Relaxed structures from a DFT study of a regular Si-O bond near the interface of SiO2 on Si0.5Ge0.5(001) strained to Si

They can include metastable forms and reference structures, such as a clean host or a free molecule. Learned potentials proposed many of the starting structures, and made any amorphous part.

A reaction's end (Ge44H8O69Si89), relaxed in HSE06:
210
Lattice="10.8886 0 0 0 10.8886 0 0.5626 0.159 30.5215" pbc="T T T"
O 2.875 8.153 0.143
O 8.376 2.671 0.268
Si 4.415 4.158 0.636
Si 1.705 7.081 0.599
Si 3.944 9.314 0.632
Si 1.33 1.226 0.703
Si 7.287 1.541 0.772
Si 7.519 7.351 0.775
Si 9.159 9.108 0.754
Si 9.449 3.777 0.857
Si 2.815 5.398 1.877
Ge 5.631 8.226 1.949
Si 8.32 5.496 2.009
Ge 0.151 8.23 1.974
Si 2.811 10.865 2.007
Ge 5.725 2.799 2.057
Si 8.285 10.82 2.122
Ge 0.112 2.615 2.177
Ge 4.212 6.768 3.317
Ge 4.215 1.387 3.358
Si 1.541 4.078 3.391
Ge 9.719 6.794 3.437
Si 1.497 9.551 3.442
Si 7.026 4.164 3.478
Si 6.885 9.554 3.488
Ge 9.621 1.263 3.57
Si 2.892 2.767 4.79
Ge 0.18 5.393 4.849
Ge 5.563 5.437 4.838
Si 2.882 8.178 4.751
Si 8.311 8.197 4.798
Si 8.323 2.772 4.858
Ge 0.15 10.808 4.937
Ge 5.532 10.902 4.869
Ge 1.552 1.388 6.229
Ge 6.96 1.404 6.245
Si 4.197 4.086 6.237
Ge 1.571 6.817 6.216
Ge 6.979 6.83 6.228
Si 4.156 9.518 6.222
Si 9.666 4.073 6.258
Si 9.613 9.487 6.279
Si 2.876 5.426 7.637
Si 8.306 5.414 7.622
Ge 0.151 8.169 7.646
Ge 5.578 8.222 7.633
Si 2.842 10.859 7.631
Si 8.288 10.877 7.634
Ge 0.159 2.751 7.665
Ge 5.584 2.779 7.663
Ge 4.178 1.365 9.025
Si 1.553 4.091 9.045
Ge 9.648 6.77 9.042
Si 1.513 9.534 9.048
Si 6.951 9.567 9.042
Ge 9.627 1.359 9.06
Si 6.987 4.106 9.06
Ge 4.201 6.817 9.056
Si 2.875 2.756 10.446
Si 8.296 8.196 10.385
Ge 5.557 10.897 10.45
Si 8.307 2.768 10.471
Ge 5.603 5.433 10.466
Ge 11.053 5.391 10.453
Si 2.856 8.217 10.454
Ge 11.013 10.848 10.464
Ge 1.538 1.361 11.844
Si 9.595 9.49 11.819
Ge 6.914 1.415 11.874
Si 4.207 4.094 11.853
Si 9.681 4.072 11.872
Ge 1.538 6.801 11.859
Ge 6.992 6.858 11.852
Si 4.177 9.572 11.859
Si 8.377 5.481 13.215
Ge 10.953 8.137 13.229
Ge 5.576 8.254 13.241
Si 8.219 10.811 13.173
Ge 11.053 2.715 13.283
Ge 5.539 2.808 13.346
Si 2.916 5.437 13.26
Si 2.836 10.873 13.29
Ge 9.582 1.231 14.543
Si 1.587 4.092 14.633
Si 7.035 4.219 14.605
Si 1.453 9.46 14.587
Ge 4.239 6.875 14.682
Si 6.927 9.563 14.697
Ge 4.119 1.388 14.76
Ge 9.614 6.815 14.777
Si 8.326 2.759 15.856
Si 10.918 10.709 15.916
Ge 11.124 5.406 16.066
Ge 5.896 5.716 16.06
Si 2.747 8.174 16.055
Si 8.268 8.286 16.15
Ge 5.546 10.901 16.121
Si 3.012 2.981 16.174
O 1.056 0.883 16.622
Si 10.033 3.631 17.176
Si 4.333 4.543 17.243
Si 7.11 1.39 17.27
Si 3.987 9.605 17.392
Si 1.855 6.475 17.453
Si 9.781 9.41 17.497
Si 0.774 2.057 17.697
O 2.263 2.712 17.661
O 3.211 5.625 17.658
O 8.296 0.372 17.813
Ge 6.973 7.148 17.8
O 10.713 8.101 17.964
H 3.107 10.559 18.122
H 9.557 4.007 18.517
O 6.633 2.102 18.652
O 4.978 4.096 18.664
H 8.464 0.476 18.755
Si 5.356 8.525 18.906
H 9.481 9.8 18.895
O 1.368 6.531 19.026
O 11.205 1.341 19.073
Si 6.238 3.463 19.413
Si 10.869 7.278 19.355
O 7.517 4.455 19.505
O 9.644 6.234 19.557
Si 8.043 5.986 19.7
O 5.963 9.81 19.762
O 4.746 7.515 20.053
Si 10.892 1.253 20.642
O 11.042 8.194 20.668
O 9.281 1.113 20.934
O 5.754 3.11 20.892
Si 5.628 10.373 21.248
O 0.675 10.771 21.194
O 4.643 0.757 21.294
O 0.571 2.587 21.312
O 7.759 6.346 21.269
O 3.182 2.881 21.57
Si 4.557 7.643 21.658
Si 10.919 9.386 21.739
Si 4.665 2.307 21.759
O 7.025 10.856 21.881
O 1.57 4.926 21.988
O 3.043 7.214 22.016
O 9.341 9.639 22.028
Si 8.592 0.181 22.095
O 4.901 9.177 22.068
Si 1.735 3.308 22.158
O 5.536 6.676 22.492
Si 7.028 6.107 22.697
Si 2.349 6.032 22.871
O 6.981 4.541 23.126
O 0.769 9.037 23.118
O 5.199 2.499 23.275
O 8.807 0.862 23.534
O 3.505 5.204 23.638
O 1.509 2.801 23.668
O 7.729 6.941 23.895
O 1.383 6.671 23.99
Si 6.22 3.467 24.08
H 1.977 3.221 24.394
Si 0.68 8.065 24.399
O 10.044 7.758 24.759
O 7.259 2.52 24.866
Si 8.147 1.175 24.971
O 5.372 4.303 25.176
Si 3.966 5.084 25.17
Si 8.616 7.216 25.218
O 7.238 10.79 25.431
O 1.393 8.749 25.658
O 2.783 4.203 25.848
O 4.117 6.548 25.813
O 9.369 1.454 25.985
O 8.78 5.818 26.029
O 7.98 8.358 26.184
O 5.465 8.831 26.218
Si 6.91 9.551 26.431
H 2.872 10.648 26.402
O 0.795 2.686 26.688
Si 4.564 7.658 26.902
Si 2.157 9.464 26.888
Si 10.183 2.232 27.136
Si 2.069 3.562 27.146
O 9.382 3.606 27.486
Si 9.004 5.187 27.502
O 3.235 8.381 27.48
O 3.159 2.621 27.869
O 5.321 4.168 27.93
O 6.932 10.181 27.928
O 5.414 6.849 28.03
O 1.08 9.929 28.008
O 1.655 4.771 28.118
O 10.217 6.021 28.209
O 10.356 1.166 28.348
O 5.42 1.468 28.271
O 7.627 5.375 28.321
Si 4.611 2.838 28.538
Si 6.045 5.467 28.601
Si 6.184 0.238 29.008
Si 11.043 10.754 29.047
Si 0.608 5.53 29.079
O 9.945 9.75 29.7
O 1.426 6.72 29.801
O 5.119 10.221 29.829
H 7.786 7.271 29.867
O 7.267 0.913 29.988
O 4.46 3.151 30.118
O 10.927 4.474 30.145
O 5.783 5.398 30.204
O 1.014 0.339 30.324
H 2.503 2.309 30.274
